Relaxed structures: P63/mmc Tm(10-11) on Fm-3m Cs2GeF6(110)

5 cells of Tm(10-11) on 2 of Cs2GeF6(110), with [1-543] along [1-1-2]; the film is strained by −0.4% and −0.7% in the plane and +0.4% along its normal. The learned potential PET-MAD placed the film on the substrate, for up to three pairs of terminations. DFT then relaxed up to 6 Å on each side of the interface, with the rest of the substrate held and the rest of the film rigid, and the same atoms of each slab alone.

The interface (Cs24F72Ge12Tm50), relaxed in r2SCAN+rVV10:
158
Lattice="6.248 8.8361 0 -6.248 8.8361 0 0 0 46.08" pbc="T T F"
F -1.803 4.424 7.019
F 1.801 4.42 7.018
F -1.803 13.26 7.019
F 1.801 13.256 7.018
Cs 0.003 2.293 8.242
Ge -3.125 4.421 8.224
Ge 3.123 4.421 8.224
Cs 0.003 11.129 8.242
F -3.127 6.228 8.276
F 3.121 6.228 8.276
Cs 0.002 6.547 8.253
F -3.124 11.448 8.272
F 3.124 11.448 8.272
Cs 0.002 15.383 8.253
F -1.853 4.419 9.541
F 1.851 4.418 9.54
F -1.853 13.255 9.541
F 1.851 13.254 9.54
F -4.983 8.836 10.078
F -1.267 8.838 10.077
F 1.265 8.836 10.078
F 4.981 8.838 10.077
Ge 0.001 0.002 11.37
F -0.001 1.806 11.361
Cs -3.122 6.615 11.371
Cs 3.125 6.615 11.371
F -0.001 7.032 11.357
Ge 0.001 8.838 11.37
F -0.001 10.642 11.361
Cs -3.123 11.058 11.369
Cs 3.125 11.058 11.369
F -0.001 15.868 11.357
F -4.966 8.836 12.646
F -1.282 8.836 12.646
F 1.282 8.836 12.646
F 4.966 8.836 12.646
F -1.842 4.418 13.207
F 1.842 4.418 13.207
F -1.842 13.254 13.207
F 1.842 13.254 13.207
Cs 0 2.209 14.489
Ge -3.124 4.418 14.489
Ge 3.124 4.418 14.489
F -3.124 6.231 14.489
F 3.124 6.231 14.489
Cs 0 6.627 14.489
Cs 0 11.045 14.489
F -3.124 11.441 14.489
F 3.124 11.441 14.489
Cs 0 15.463 14.489
F -1.842 4.418 15.77
F 1.842 4.418 15.77
F -1.842 13.254 15.77
F 1.842 13.254 15.77
F -4.966 8.836 16.331
F -1.282 8.836 16.331
F 1.282 8.836 16.331
F 4.966 8.836 16.331
Ge 0 0 17.613
F 0 1.813 17.613
Cs -3.124 6.627 17.613
Cs 3.124 6.627 17.613
F 0 7.023 17.613
Ge 0 8.836 17.613
F 0 10.649 17.613
Cs -3.124 11.045 17.613
Cs 3.124 11.045 17.613
F 0 15.859 17.613
F -4.966 8.836 18.894
F -1.282 8.836 18.894
F 1.282 8.836 18.894
F 4.966 8.836 18.894
F -1.842 4.418 19.455
F 1.842 4.418 19.455
F -1.842 13.254 19.455
F 1.842 13.254 19.455
Ge 3.109 4.418 20.726
F -3.136 6.225 20.731
F 3.101 6.224 20.732
Cs -0.038 11.043 20.699
F -3.147 11.448 20.732
F 3.112 11.447 20.732
Ge 3.118 13.254 20.73
Cs -0.038 15.465 20.698
Cs -0.053 2.148 20.834
Cs -0.052 6.688 20.834
F -1.879 4.419 22.026
F 1.81 4.418 21.998
F -1.876 13.254 22.007
F 1.805 13.255 21.98
F -1.602 8.601 22.855
F 4.644 9.071 22.856
F 0.986 8.426 23.266
F -5.264 9.247 23.265
F -0.205 10.696 23.53
F -0.206 15.813 23.529
Cs -3.528 6.548 23.94
Cs 3.045 6.465 23.942
Cs 2.721 11.126 23.941
Cs -3.206 11.205 23.94
Ge 5.792 8.687 24.261
Ge -0.455 8.985 24.261
F -4.745 8.122 26.214
F 1.501 9.556 26.215
F 1.412 2.665 26.302
F 1.411 6.179 26.303
F 3.682 7.956 26.702
F -2.565 9.723 26.702
Tm -0.395 9.717 27.268
Tm -0.395 16.798 27.267
Tm -0.385 2.688 27.479
Tm -0.386 6.155 27.48
Tm -0.533 13.258 27.709
Tm 2.885 6.207 27.94
Tm -3.361 7.963 27.895
Tm 2.887 9.716 27.895
Tm -3.363 11.472 27.939
Tm 2.935 13.257 28.012
Tm 0.92 7.964 30.136
Tm -5.328 9.715 30.136
Tm 0.915 11.488 30.112
Tm 0.916 15.028 30.112
Tm 0.922 4.421 30.175
Tm -1.986 6.199 30.609
Tm 4.287 7.945 30.605
Tm -1.961 9.734 30.605
Tm 4.262 11.48 30.609
Tm -2.009 13.257 30.647
Tm 2.407 6.189 32.816
Tm -3.841 7.956 32.816
Tm 2.407 9.723 32.816
Tm -3.841 11.49 32.816
Tm 2.407 13.258 32.816
Tm -0.469 0.887 33.265
Tm -0.469 4.421 33.265
Tm -0.469 7.956 33.265
Tm -0.469 11.49 33.265
Tm -0.469 15.025 33.265
Tm -2.336 6.188 35.652
Tm 3.911 7.956 35.652
Tm -2.336 9.723 35.652
Tm 3.911 11.49 35.652
Tm -2.336 13.257 35.652
Tm 1.018 2.654 36.119
Tm 1.018 6.189 36.119
Tm -5.23 7.956 36.119
Tm 1.018 9.723 36.119
Tm 1.018 13.258 36.119
Tm -0.87 4.421 38.346
Tm -0.87 7.955 38.346
Tm 5.378 9.722 38.346
Tm -0.87 11.489 38.346
Tm -0.87 15.024 38.346
Tm 2.472 4.417 38.792
Tm -3.776 6.184 38.792
Tm 2.472 7.952 38.792
Tm -3.776 9.719 38.792
Tm 2.472 11.486 38.792

The strained slab of P63/mmc Tm(10-11) alone (Tm50), relaxed in r2SCAN+rVV10:
50
Lattice="6.248 8.8361 0 -6.248 8.8361 0 0 0 25.6" pbc="T T F"
Tm -0.981 2.664 7.353
Tm -0.981 6.198 7.353
Tm 5.266 7.965 7.355
Tm -0.981 9.733 7.353
Tm -0.98 13.267 7.351
Tm 2.422 6.198 7.763
Tm -3.826 7.965 7.76
Tm 2.422 9.733 7.763
Tm -3.826 11.5 7.761
Tm 2.422 13.267 7.764
Tm 0.529 0.897 9.884
Tm 0.528 4.431 9.885
Tm 0.529 7.966 9.885
Tm 0.529 11.5 9.885
Tm 0.528 15.035 9.885
Tm -2.369 6.199 10.347
Tm 3.878 7.966 10.348
Tm -2.369 9.733 10.346
Tm 3.879 11.5 10.347
Tm -2.369 13.267 10.345
Tm 1.995 6.199 12.59
Tm -4.253 7.966 12.59
Tm 1.995 9.733 12.59
Tm -4.253 11.501 12.59
Tm 1.995 13.268 12.59
Tm -0.881 4.432 13.039
Tm -0.881 7.966 13.039
Tm 5.367 9.733 13.039
Tm -0.881 11.501 13.039
Tm -0.881 15.035 13.039
Tm -2.749 6.198 15.426
Tm 3.499 7.966 15.426
Tm -2.749 9.733 15.426
Tm 3.499 11.5 15.426
Tm -2.749 13.267 15.426
Tm 0.606 2.664 15.892
Tm 0.606 6.199 15.892
Tm 0.606 9.733 15.892
Tm 0.606 13.268 15.892
Tm 0.606 16.802 15.892
Tm -1.283 4.431 18.119
Tm -1.283 7.965 18.119
Tm 4.965 9.732 18.119
Tm -1.283 11.5 18.119
Tm -1.283 15.034 18.119
Tm 2.06 4.427 18.565
Tm -4.188 6.195 18.565
Tm 2.06 7.962 18.565
Tm -4.188 9.729 18.565
Tm 2.06 11.496 18.565
